Relaxed structures from a DFT study of an adlayer of atomic N on Si-terminated CoSi2(111)

They can include metastable forms and reference structures, such as a clean host or a free molecule. Learned potentials proposed many of the starting structures, and made any amorphous part.

A slab (Co36N13Si72), relaxed in rev-vdW-DF2 with the first 54 atoms held:
121
Lattice="11.3475 0 0 -5.6737 9.8272 0 0 0 25" pbc="T T F"
Si 0 2.184 6
Si 3.783 2.184 6
Si 7.565 2.184 6
Si -1.891 5.46 6
Si 1.891 5.46 6
Si 5.674 5.46 6
Si -3.782 8.735 6
Si 0 8.735 6
Si 3.783 8.735 6
Co 1.891 1.092 6.772
Co 5.674 1.092 6.772
Co 9.456 1.092 6.772
Co 0 4.368 6.772
Co 3.783 4.368 6.772
Co 7.565 4.368 6.772
Co -1.891 7.643 6.772
Co 1.891 7.643 6.772
Co 5.674 7.643 6.772
Si 0 0 7.544
Si 3.783 0 7.544
Si 7.565 0 7.544
Si -1.891 3.276 7.544
Si 1.891 3.276 7.544
Si 5.674 3.276 7.544
Si -3.783 6.552 7.544
Si 0 6.552 7.544
Si 3.783 6.552 7.544
Si 1.891 1.092 9.088
Si 5.674 1.092 9.088
Si 9.456 1.092 9.088
Si 0 4.368 9.088
Si 3.783 4.368 9.088
Si 7.565 4.368 9.088
Si -1.891 7.643 9.088
Si 1.891 7.643 9.088
Si 5.674 7.643 9.088
Co 0 0 9.861
Co 3.783 0 9.861
Co 7.565 0 9.861
Co -1.891 3.276 9.861
Co 1.891 3.276 9.861
Co 5.674 3.276 9.861
Co -3.783 6.552 9.861
Co 0 6.552 9.861
Co 3.783 6.552 9.861
Si 0 2.184 10.633
Si 3.783 2.184 10.633
Si 7.565 2.184 10.633
Si -1.891 5.46 10.633
Si 1.891 5.46 10.633
Si 5.674 5.46 10.633
Si -3.782 8.735 10.633
Si 0 8.735 10.633
Si 3.783 8.735 10.633
Si -3.747 6.555 12.14
Si 5.661 9.753 12.114
Si 7.514 0.125 12.193
Si 5.663 3.235 12.204
Si 1.911 3.271 12.196
Si 9.396 3.27 12.172
Si 3.705 6.479 12.18
Si 0.102 6.575 12.2
Si -1.826 9.819 12.202
Co -0.054 2.114 12.823
Co -1.812 5.465 12.861
Co 5.658 5.45 12.868
Co 3.713 8.724 12.856
Co -3.778 8.696 13.023
Co 3.807 2.145 13.153
Co 0.104 8.811 13.154
Co 7.524 2.336 13.306
Co 1.868 5.355 13.26
Si 1.837 1.072 13.501
Si 9.353 1.036 13.623
Si 5.596 7.661 13.602
Si -0.068 4.194 13.727
Si -1.739 7.653 13.679
Si 3.862 4.34 13.797
Si 7.569 4.613 13.801
Si 1.939 7.598 13.751
Si 5.705 1.117 13.973
Si -0.245 1.88 15.015
Si -1.74 5.526 15.059
Si 5.54 5.649 15.09
Si 3.84 8.722 15.102
Si -3.632 7.997 15.152
Si 3.324 1.833 15.346
Co 1.305 0.267 15.542
Si 1.704 4.63 15.471
Si 0.36 8.39 15.541
Si 7.674 2.784 15.561
Co 2.145 6.777 15.911
Co 5.668 7.713 15.945
Co 9.236 1.045 15.958
Co 7.584 5.846 15.989
Co -0.404 3.853 16.066
Co 3.91 4.645 16.127
Co -1.641 7.496 16.059
N 2.558 3.154 16.273
Co 5.871 1.209 16.465
N 4.063 0.876 16.623
N 9.059 3.067 16.618
N 6.327 2.957 16.683
Si 0.074 6.125 16.764
N 1.063 9.453 16.773
Si 1.112 2.364 16.943
Si -2.822 9.604 17.141
Si 6.113 4.509 17.348
Si 2.626 8.981 17.34
Si -2.27 4.613 17.396
Si 5.454 9.452 17.441
N 1.256 0.673 17.594
Si 4.34 6.662 17.628
N 9.566 0.232 17.786
Si -3.939 7.123 17.807
N 2.799 7.359 17.803
N -0.676 5.008 17.857
N 4.67 5.048 18.024
N -2.617 8.165 18.004
N 7.576 5.313 18.076
N 5.761 7.77 18.085

A slab (Co36N13Si72), relaxed in rev-vdW-DF2 with the first 54 atoms held:
121
Lattice="11.3475 0 0 -5.6737 9.8272 0 0 0 25" pbc="T T F"
Si 0 2.184 6
Si 3.783 2.184 6
Si 7.565 2.184 6
Si -1.891 5.46 6
Si 1.891 5.46 6
Si 5.674 5.46 6
Si -3.782 8.735 6
Si 0 8.735 6
Si 3.783 8.735 6
Co 1.891 1.092 6.772
Co 5.674 1.092 6.772
Co 9.456 1.092 6.772
Co 0 4.368 6.772
Co 3.783 4.368 6.772
Co 7.565 4.368 6.772
Co -1.891 7.643 6.772
Co 1.891 7.643 6.772
Co 5.674 7.643 6.772
Si 0 0 7.544
Si 3.783 0 7.544
Si 7.565 0 7.544
Si -1.891 3.276 7.544
Si 1.891 3.276 7.544
Si 5.674 3.276 7.544
Si -3.783 6.552 7.544
Si 0 6.552 7.544
Si 3.783 6.552 7.544
Si 1.891 1.092 9.088
Si 5.674 1.092 9.088
Si 9.456 1.092 9.088
Si 0 4.368 9.088
Si 3.783 4.368 9.088
Si 7.565 4.368 9.088
Si -1.891 7.643 9.088
Si 1.891 7.643 9.088
Si 5.674 7.643 9.088
Co 0 0 9.861
Co 3.783 0 9.861
Co 7.565 0 9.861
Co -1.891 3.276 9.861
Co 1.891 3.276 9.861
Co 5.674 3.276 9.861
Co -3.783 6.552 9.861
Co 0 6.552 9.861
Co 3.783 6.552 9.861
Si 0 2.184 10.633
Si 3.783 2.184 10.633
Si 7.565 2.184 10.633
Si -1.891 5.46 10.633
Si 1.891 5.46 10.633
Si 5.674 5.46 10.633
Si -3.782 8.735 10.633
Si 0 8.735 10.633
Si 3.783 8.735 10.633
Si 3.842 0.023 12.225
Si 7.535 0.122 12.19
Si 2.051 3.223 12.222
Si 9.433 3.225 12.183
Si 5.706 3.26 12.183
Si 0.058 6.524 12.15
Si 7.557 6.53 12.154
Si 3.714 6.571 12.167
Si 5.64 9.794 12.154
Co 0.074 2.159 12.804
Co -1.845 5.414 12.854
Co 5.582 5.448 12.885
Co 1.894 5.404 12.989
Co -3.821 8.714 13.031
Co 0.067 8.703 12.966
Co 3.659 8.79 12.996
Co 7.545 2.286 13.265
Co 3.992 2.173 13.363
Si -1.807 7.602 13.635
Si 5.543 7.689 13.628
Si 2.03 1.098 13.681
Si 0.024 4.27 13.662
Si 9.481 1.165 13.78
Si 7.534 4.545 13.794
Si 1.906 7.54 13.812
Si 3.746 4.362 13.909
Si 5.8 0.925 13.973
Si 0.147 2.062 14.968
Si -1.694 5.412 15.058
Si 5.501 5.649 15.076
Si -3.722 7.917 15.132
Si 0.048 8.341 15.228
Si 3.759 8.922 15.246
Si 1.731 5.35 15.289
Co 1.167 0.117 15.578
Si 7.429 2.397 15.562
Si 4.422 2.224 15.915
Co 7.563 5.729 15.927
Co 0 3.967 16.021
Co -1.752 7.395 16.035
Co 5.509 7.681 15.975
Co 9.931 1.223 16.146
Co 6.266 0.346 16.229
Co 3.685 5.013 16.275
Co 1.826 7.348 16.401
N 2.322 9.385 16.391
N 5.987 2.941 16.455
N 4.468 0.7 16.734
N 8.724 2.676 16.691
N 3.186 3.159 16.666
Si 1.633 2.532 16.915
Si -0.087 6.156 16.974
Si -2.572 9.554 16.978
Si -2.295 4.276 17.234
Si 6.058 4.49 17.248
N 1.675 0.753 17.489
Si -5.478 9.536 17.575
N -0.743 4.763 17.786
Si -3.797 6.995 17.751
N 7.613 5.136 17.947
Si 4.461 6.787 17.887
N -2.508 8.084 17.874
Si 3.179 9.197 17.884
N 10.117 0.43 18.141
N 4.725 5.131 18.067
N 5.988 7.779 18.128
N 2.997 7.577 18.272

A slab (Co36N13Si72), relaxed in rev-vdW-DF2 with the first 54 atoms held:
121
Lattice="11.3475 0 0 -5.6737 9.8272 0 0 0 25" pbc="T T F"
Si 0 2.184 6
Si 3.783 2.184 6
Si 7.565 2.184 6
Si -1.891 5.46 6
Si 1.891 5.46 6
Si 5.674 5.46 6
Si -3.782 8.735 6
Si 0 8.735 6
Si 3.783 8.735 6
Co 1.891 1.092 6.772
Co 5.674 1.092 6.772
Co 9.456 1.092 6.772
Co 0 4.368 6.772
Co 3.783 4.368 6.772
Co 7.565 4.368 6.772
Co -1.891 7.643 6.772
Co 1.891 7.643 6.772
Co 5.674 7.643 6.772
Si 0 0 7.544
Si 3.783 0 7.544
Si 7.565 0 7.544
Si -1.891 3.276 7.544
Si 1.891 3.276 7.544
Si 5.674 3.276 7.544
Si -3.783 6.552 7.544
Si 0 6.552 7.544
Si 3.783 6.552 7.544
Si 1.891 1.092 9.088
Si 5.674 1.092 9.088
Si 9.456 1.092 9.088
Si 0 4.368 9.088
Si 3.783 4.368 9.088
Si 7.565 4.368 9.088
Si -1.891 7.643 9.088
Si 1.891 7.643 9.088
Si 5.674 7.643 9.088
Co 0 0 9.861
Co 3.783 0 9.861
Co 7.565 0 9.861
Co -1.891 3.276 9.861
Co 1.891 3.276 9.861
Co 5.674 3.276 9.861
Co -3.783 6.552 9.861
Co 0 6.552 9.861
Co 3.783 6.552 9.861
Si 0 2.184 10.633
Si 3.783 2.184 10.633
Si 7.565 2.184 10.633
Si -1.891 5.46 10.633
Si 1.891 5.46 10.633
Si 5.674 5.46 10.633
Si -3.782 8.735 10.633
Si 0 8.735 10.633
Si 3.783 8.735 10.633
Si -3.761 6.521 12.148
Si 7.578 0.058 12.161
Si 1.984 3.249 12.205
Si 9.46 3.237 12.16
Si 5.659 3.264 12.159
Si 0.061 6.616 12.176
Si 3.687 6.553 12.171
Si -1.859 9.799 12.207
Si 5.686 9.773 12.151
Co 0.053 2.137 12.797
Co -1.802 5.414 12.866
Co 5.57 5.431 12.877
Co -3.777 8.66 13.046
Co 3.716 8.748 12.982
Co 7.565 2.302 13.133
Co 1.834 5.449 13.057
Co 3.868 2.154 13.229
Co 0.083 8.797 13.158
Si 5.759 1.094 13.623
Si 5.619 7.626 13.612
Si 1.962 1.043 13.667
Si 9.427 1.144 13.714
Si 0.027 4.218 13.733
Si 7.536 4.565 13.731
Si -1.71 7.571 13.721
Si 3.692 4.342 13.827
Si 1.875 7.592 13.852
Si 0.049 1.94 14.942
Si -1.713 5.264 15.1
Si 5.37 5.623 15.075
Si -3.583 7.849 15.153
Si 4.151 8.928 15.156
Si 7.288 2.519 15.313
Si 1.578 5.363 15.427
Co 1.12 0.018 15.574
Si 4.208 2.079 15.602
Si -0.104 8.933 15.577
Co 7.534 5.561 15.91
Co 5.712 7.572 15.97
Co 9.776 1.133 16.106
Co -0.149 3.759 16.092
Co 3.538 4.63 16.129
Co -1.631 7.249 16.084
N 5.755 2.868 16.268
N 4.469 0.428 16.403
N 3.034 2.821 16.595
N 8.3 2.348 16.738
Co 1.177 7.246 16.692
Co 6.307 1.142 16.868
Si 1.466 2.301 16.902
N 1.265 9.245 16.859
Si -2.689 9.398 16.971
Si 8.805 3.974 17.24
Si 5.913 4.388 17.159
Si -0.357 5.8 17.229
Si 2.93 9.055 17.32
N 1.533 0.579 17.543
Si 4.353 6.669 17.599
Si 5.705 9.377 17.58
Si -3.896 6.871 17.731
N 2.849 7.426 17.816
N -1.012 4.359 17.896
N 4.519 5.004 17.876
N 7.44 4.973 17.931
N -2.595 7.961 17.91
N 9.861 0.221 17.96
N 5.87 7.634 18.118

A slab (Co36N15Si72), relaxed in rev-vdW-DF2 with the first 54 atoms held:
123
Lattice="11.3475 0 0 -5.6737 9.8272 0 0 0 25" pbc="T T F"
Si 0 2.184 6
Si 3.783 2.184 6
Si 7.565 2.184 6
Si -1.891 5.46 6
Si 1.891 5.46 6
Si 5.674 5.46 6
Si -3.782 8.735 6
Si 0 8.735 6
Si 3.783 8.735 6
Co 1.891 1.092 6.772
Co 5.674 1.092 6.772
Co 9.456 1.092 6.772
Co 0 4.368 6.772
Co 3.783 4.368 6.772
Co 7.565 4.368 6.772
Co -1.891 7.643 6.772
Co 1.891 7.643 6.772
Co 5.674 7.643 6.772
Si 0 0 7.544
Si 3.783 0 7.544
Si 7.565 0 7.544
Si -1.891 3.276 7.544
Si 1.891 3.276 7.544
Si 5.674 3.276 7.544
Si -3.783 6.552 7.544
Si 0 6.552 7.544
Si 3.783 6.552 7.544
Si 1.891 1.092 9.088
Si 5.674 1.092 9.088
Si 9.456 1.092 9.088
Si 0 4.368 9.088
Si 3.783 4.368 9.088
Si 7.565 4.368 9.088
Si -1.891 7.643 9.088
Si 1.891 7.643 9.088
Si 5.674 7.643 9.088
Co 0 0 9.861
Co 3.783 0 9.861
Co 7.565 0 9.861
Co -1.891 3.276 9.861
Co 1.891 3.276 9.861
Co 5.674 3.276 9.861
Co -3.783 6.552 9.861
Co 0 6.552 9.861
Co 3.783 6.552 9.861
Si 0 2.184 10.633
Si 3.783 2.184 10.633
Si 7.565 2.184 10.633
Si -1.891 5.46 10.633
Si 1.891 5.46 10.633
Si 5.674 5.46 10.633
Si -3.782 8.735 10.633
Si 0 8.735 10.633
Si 3.783 8.735 10.633
Si 1.877 3.272 12.149
Si -3.779 6.558 12.145
Si 5.678 3.25 12.173
Si 9.432 3.269 12.182
Si 3.737 6.518 12.155
Si 0.046 6.667 12.21
Si -5.588 9.772 12.169
Si 7.5 0.098 12.269
Si -1.777 9.747 12.32
Co -0.016 2.144 12.857
Co 3.732 2.152 12.889
Co 5.577 5.418 12.906
Co -1.791 5.496 12.865
Co 3.795 8.761 12.852
Co 1.826 5.445 12.974
Co 7.575 2.306 13.24
Co -3.722 8.631 13.152
Si 1.974 7.673 13.607
Si 1.917 1.049 13.653
Si 9.421 1.065 13.733
Si 0.043 4.234 13.745
Si 7.556 4.591 13.658
Si 5.584 7.601 13.667
Si 3.694 4.219 13.794
Co 0.132 8.947 13.81
Si 5.51 1.362 13.9
Si -1.662 7.613 13.916
Si 0.011 1.905 15.035
Si -1.702 5.296 15.06
Si 3.879 8.752 15.149
Si 5.289 5.426 15.168
Si 2.109 5.726 15.161
Si -3.672 7.737 15.217
Si 7.96 3.015 15.459
Co -4.481 9.797 15.599
Co 6.721 1.283 15.721
Co 1.853 7.867 15.823
Co 7.427 5.36 15.922
Co 9.581 1.049 16.032
Co 5.617 7.493 15.978
Co 3.559 4.403 16.157
Si -0.175 8.955 16.25
Co -0.169 3.706 16.313
Co -1.986 6.936 16.377
N 1.389 4.86 16.5
N 9.255 3.029 16.657
Si 4.548 1.757 16.792
N 3.105 2.6 16.805
N -0.111 7.341 16.806
N 1.313 9.606 16.92
Si 1.488 2.112 16.951
N 4.271 0.091 17.074
Si -2.93 9.178 17.247
N 6.01 2.461 17.27
Si 5.958 4.168 17.366
Si -2.26 4.561 17.514
Si 0.431 5.914 17.48
Si 4.189 6.497 17.477
Si 5.507 9.266 17.501
N 1.344 0.417 17.636
N 2.641 7.304 17.695
Si 2.693 9.035 17.683
Si 7.17 6.742 17.836
N 9.716 0.166 17.94
N 4.529 4.904 17.944
N -0.717 4.848 18.143
N 7.424 4.984 18.119
N 5.607 7.541 18.102
N -2.858 7.736 18.133

A slab (Co36N15Si72), relaxed in rev-vdW-DF2 with the first 54 atoms held:
123
Lattice="11.3475 0 0 -5.6737 9.8272 0 0 0 25" pbc="T T F"
Si 0 2.184 6
Si 3.783 2.184 6
Si 7.565 2.184 6
Si -1.891 5.46 6
Si 1.891 5.46 6
Si 5.674 5.46 6
Si -3.782 8.735 6
Si 0 8.735 6
Si 3.783 8.735 6
Co 1.891 1.092 6.772
Co 5.674 1.092 6.772
Co 9.456 1.092 6.772
Co 0 4.368 6.772
Co 3.783 4.368 6.772
Co 7.565 4.368 6.772
Co -1.891 7.643 6.772
Co 1.891 7.643 6.772
Co 5.674 7.643 6.772
Si 0 0 7.544
Si 3.783 0 7.544
Si 7.565 0 7.544
Si -1.891 3.276 7.544
Si 1.891 3.276 7.544
Si 5.674 3.276 7.544
Si -3.783 6.552 7.544
Si 0 6.552 7.544
Si 3.783 6.552 7.544
Si 1.891 1.092 9.088
Si 5.674 1.092 9.088
Si 9.456 1.092 9.088
Si 0 4.368 9.088
Si 3.783 4.368 9.088
Si 7.565 4.368 9.088
Si -1.891 7.643 9.088
Si 1.891 7.643 9.088
Si 5.674 7.643 9.088
Co 0 0 9.861
Co 3.783 0 9.861
Co 7.565 0 9.861
Co -1.891 3.276 9.861
Co 1.891 3.276 9.861
Co 5.674 3.276 9.861
Co -3.783 6.552 9.861
Co 0 6.552 9.861
Co 3.783 6.552 9.861
Si 0 2.184 10.633
Si 3.783 2.184 10.633
Si 7.565 2.184 10.633
Si -1.891 5.46 10.633
Si 1.891 5.46 10.633
Si 5.674 5.46 10.633
Si -3.782 8.735 10.633
Si 0 8.735 10.633
Si 3.783 8.735 10.633
Si 1.874 3.263 12.149
Si 7.551 6.563 12.146
Si 5.68 3.251 12.175
Si 9.436 3.283 12.184
Si 3.751 6.512 12.154
Si 0.05 6.644 12.181
Si -5.583 9.773 12.178
Si 7.506 0.108 12.268
Si -1.804 9.763 12.289
Co -0.018 2.147 12.874
Co 3.73 2.145 12.896
Co 5.587 5.417 12.918
Co -1.801 5.522 12.867
Co 3.802 8.754 12.85
Co 1.827 5.437 12.954
Co -3.732 8.626 13.215
Co 7.587 2.32 13.254
Si 1.969 7.674 13.566
Si 1.908 1.048 13.68
Si 9.422 1.055 13.736
Si 0.03 4.248 13.743
Si 7.558 4.593 13.684
Si 5.594 7.602 13.695
Si 3.696 4.217 13.784
Si -1.696 7.649 13.787
Co 0.111 8.94 13.752
Si 5.525 1.361 13.892
Si -1.724 5.338 15.046
Si -0.017 1.908 15.064
Si 2.101 5.717 15.118
Si 5.293 5.399 15.177
Si 3.874 8.728 15.153
Si -3.581 7.669 15.312
Si 8.019 3.013 15.497
Co -4.497 9.752 15.607
Co 6.723 1.318 15.729
Co 1.824 7.864 15.772
Co 9.535 1.023 16.036
Co 7.42 5.345 15.972
Co 5.613 7.47 15.995
Si -0.213 8.999 16.145
Co 3.527 4.399 16.153
Co -0.177 3.76 16.311
N 1.401 4.872 16.483
Co -1.919 6.76 16.606
N 9.288 3.027 16.742
N -0.12 7.4 16.732
Si 4.491 1.747 16.786
N 3.055 2.594 16.815
N 1.274 9.612 16.871
N 4.212 0.069 17.008
Si 1.44 2.108 16.985
N 5.956 2.437 17.272
Si -2.973 9.142 17.283
Si 5.909 4.144 17.384
Si 4.132 6.455 17.435
Si -2.303 4.56 17.548
Si 0.636 6.086 17.468
Si 5.461 9.228 17.505
N 1.297 0.398 17.642
Si 2.615 8.987 17.649
N 2.5 7.219 17.686
N 9.648 0.093 17.933
Si 7.116 6.723 17.893
N 4.48 4.88 17.959
N -0.763 5.147 17.961
N 5.537 7.509 18.127
N 7.369 4.953 18.16
N -2.93 7.738 18.228

A slab (Co36N15Si72), relaxed in rev-vdW-DF2 with the first 54 atoms held:
123
Lattice="11.3475 0 0 -5.6737 9.8272 0 0 0 25" pbc="T T F"
Si 0 2.184 6
Si 3.783 2.184 6
Si 7.565 2.184 6
Si -1.891 5.46 6
Si 1.891 5.46 6
Si 5.674 5.46 6
Si -3.782 8.735 6
Si 0 8.735 6
Si 3.783 8.735 6
Co 1.891 1.092 6.772
Co 5.674 1.092 6.772
Co 9.456 1.092 6.772
Co 0 4.368 6.772
Co 3.783 4.368 6.772
Co 7.565 4.368 6.772
Co -1.891 7.643 6.772
Co 1.891 7.643 6.772
Co 5.674 7.643 6.772
Si 0 0 7.544
Si 3.783 0 7.544
Si 7.565 0 7.544
Si -1.891 3.276 7.544
Si 1.891 3.276 7.544
Si 5.674 3.276 7.544
Si -3.783 6.552 7.544
Si 0 6.552 7.544
Si 3.783 6.552 7.544
Si 1.891 1.092 9.088
Si 5.674 1.092 9.088
Si 9.456 1.092 9.088
Si 0 4.368 9.088
Si 3.783 4.368 9.088
Si 7.565 4.368 9.088
Si -1.891 7.643 9.088
Si 1.891 7.643 9.088
Si 5.674 7.643 9.088
Co 0 0 9.861
Co 3.783 0 9.861
Co 7.565 0 9.861
Co -1.891 3.276 9.861
Co 1.891 3.276 9.861
Co 5.674 3.276 9.861
Co -3.783 6.552 9.861
Co 0 6.552 9.861
Co 3.783 6.552 9.861
Si 0 2.184 10.633
Si 3.783 2.184 10.633
Si 7.565 2.184 10.633
Si -1.891 5.46 10.633
Si 1.891 5.46 10.633
Si 5.674 5.46 10.633
Si -3.782 8.735 10.633
Si 0 8.735 10.633
Si 3.783 8.735 10.633
Si -1.823 3.277 12.135
Si 3.701 6.514 12.15
Si 7.545 6.511 12.147
Si -5.624 9.794 12.146
Si 7.529 0.085 12.194
Si 1.957 3.219 12.2
Si 5.668 3.223 12.198
Si 0.017 6.618 12.176
Si -1.889 9.82 12.209
Co 0.031 2.146 12.88
Co -1.841 5.441 12.858
Co 5.551 5.41 12.9
Co 3.755 8.738 12.853
Co 1.817 5.432 13.01
Co 7.656 2.321 13.062
Co -3.786 8.673 13.072
Co 3.847 2.111 13.238
Co -0.012 8.857 13.274
Si 5.571 7.612 13.621
Si 1.896 7.697 13.624
Si 9.467 1.024 13.687
Si 1.913 1.066 13.749
Si 0.001 4.254 13.751
Si 3.682 4.297 13.79
Si 7.495 4.532 13.767
Si -1.792 7.565 13.762
Si 5.824 1.219 13.858
Si -1.837 5.343 15.041
Si -0.069 1.957 15.074
Si 5.257 5.569 15.125
Si 3.856 8.643 15.118
Si 2.025 5.857 15.212
Si -3.746 7.863 15.152
Si 8.079 2.422 15.284
Si -0.473 8.877 15.571
Co 0.991 0.027 15.651
Si 4.161 1.993 15.806
Co 7.388 5.615 15.921
Co 1.794 8.074 15.87
Co 5.589 7.569 15.979
Co 9.582 0.776 16.125
Co 6.476 1.274 16.149
Co 3.483 4.509 16.145
Co -0.37 3.843 16.232
Co -1.96 7.152 16.229
N 4.205 0.289 16.387
N 2.829 2.77 16.529
N 1.124 5.074 16.464
N 9.138 2.989 16.566
N 7.711 0.101 16.66
N 5.554 2.701 16.741
N -0.095 7.718 16.842
Si 1.31 2.289 17.051
Si -2.877 9.351 17.059
Si 5.799 4.326 17.205
Si 0.012 6.088 17.252
Si -2.489 4.499 17.369
Si 4.207 6.703 17.533
N 1.448 0.555 17.633
Si 5.655 9.351 17.645
Si 7.231 6.864 17.779
N 2.723 7.539 17.767
N 4.397 5.055 17.857
N -1.033 5.024 18.04
N 7.289 5.027 18.026
N -2.79 7.908 17.976
Si 2.866 9.21 17.956
N 9.934 0.317 18.136
N 5.691 7.633 18.171

A slab (Co36N15Si72), relaxed in rev-vdW-DF2 with the first 54 atoms held:
123
Lattice="11.3475 0 0 -5.6737 9.8272 0 0 0 25" pbc="T T F"
Si 0 2.184 6
Si 3.783 2.184 6
Si 7.565 2.184 6
Si -1.891 5.46 6
Si 1.891 5.46 6
Si 5.674 5.46 6
Si -3.782 8.735 6
Si 0 8.735 6
Si 3.783 8.735 6
Co 1.891 1.092 6.772
Co 5.674 1.092 6.772
Co 9.456 1.092 6.772
Co 0 4.368 6.772
Co 3.783 4.368 6.772
Co 7.565 4.368 6.772
Co -1.891 7.643 6.772
Co 1.891 7.643 6.772
Co 5.674 7.643 6.772
Si 0 0 7.544
Si 3.783 0 7.544
Si 7.565 0 7.544
Si -1.891 3.276 7.544
Si 1.891 3.276 7.544
Si 5.674 3.276 7.544
Si -3.783 6.552 7.544
Si 0 6.552 7.544
Si 3.783 6.552 7.544
Si 1.891 1.092 9.088
Si 5.674 1.092 9.088
Si 9.456 1.092 9.088
Si 0 4.368 9.088
Si 3.783 4.368 9.088
Si 7.565 4.368 9.088
Si -1.891 7.643 9.088
Si 1.891 7.643 9.088
Si 5.674 7.643 9.088
Co 0 0 9.861
Co 3.783 0 9.861
Co 7.565 0 9.861
Co -1.891 3.276 9.861
Co 1.891 3.276 9.861
Co 5.674 3.276 9.861
Co -3.783 6.552 9.861
Co 0 6.552 9.861
Co 3.783 6.552 9.861
Si 0 2.184 10.633
Si 3.783 2.184 10.633
Si 7.565 2.184 10.633
Si -1.891 5.46 10.633
Si 1.891 5.46 10.633
Si 5.674 5.46 10.633
Si -3.782 8.735 10.633
Si 0 8.735 10.633
Si 3.783 8.735 10.633
Si 0.031 0 12.128
Si 3.748 6.542 12.132
Si 5.694 3.213 12.233
Si 1.977 3.255 12.157
Si 9.434 3.254 12.171
Si 7.571 6.512 12.163
Si 0.011 6.622 12.184
Si -1.83 9.767 12.221
Si 7.51 0.152 12.252
Co 3.769 8.81 12.821
Co 0.036 2.221 12.869
Co -1.828 5.432 12.908
Co 1.871 5.445 12.945
Co 5.575 5.429 12.893
Co -3.786 8.679 13.042
Co 3.826 2.077 13.132
Co 7.612 2.336 13.382
Co 0.054 8.895 13.442
Si 1.95 7.678 13.511
Si 1.84 1.062 13.573
Si 5.564 7.639 13.621
Si 9.499 1.102 13.711
Si 0.048 4.341 13.676
Si 3.752 4.267 13.791
Si 7.461 4.564 13.838
Si -1.762 7.601 13.803
Si 5.783 1.282 14.072
Si -0.015 2.153 15.101
Si -1.919 5.241 15.104
Si 2.093 5.646 15.121
Si 3.767 8.717 15.071
Si 5.317 5.576 15.154
Si -3.742 7.928 15.155
Si 3.528 1.542 15.306
Co 1.163 0.193 15.593
Co 1.799 7.812 15.698
Si 8.085 2.663 15.789
Si -0.149 9.013 15.842
Co 7.343 5.845 15.927
Co 9.675 0.953 15.988
Co 5.527 7.704 15.967
Co 3.66 4.516 16.172
Co -1.91 7.111 16.201
N 4.136 0.192 16.371
N -1.954 3.852 16.369
N 3.214 2.647 16.603
Co 0.025 3.838 16.641
N -0.036 7.42 16.559
Co 5.537 1.546 16.665
N 1.583 4.943 16.652
N 6.651 0.029 16.945
N 6.756 2.889 16.922
Si 1.546 2.298 17.006
Si -2.973 9.385 17.133
Si 6.188 4.462 17.345
Si 2.477 9.192 17.437
Si 0.798 6.257 17.511
Si 4.165 6.603 17.451
Si 5.417 9.473 17.507
Si -2.07 5.207 17.568
N 1.309 0.621 17.667
N 2.462 7.373 17.7
Si 7.171 7.043 17.837
N 9.529 0.248 17.876
N 4.662 5.018 17.934
N -0.452 5.162 18.147
N 5.557 7.765 18.105
N -2.804 8.011 18.077
N 7.581 5.337 18.17
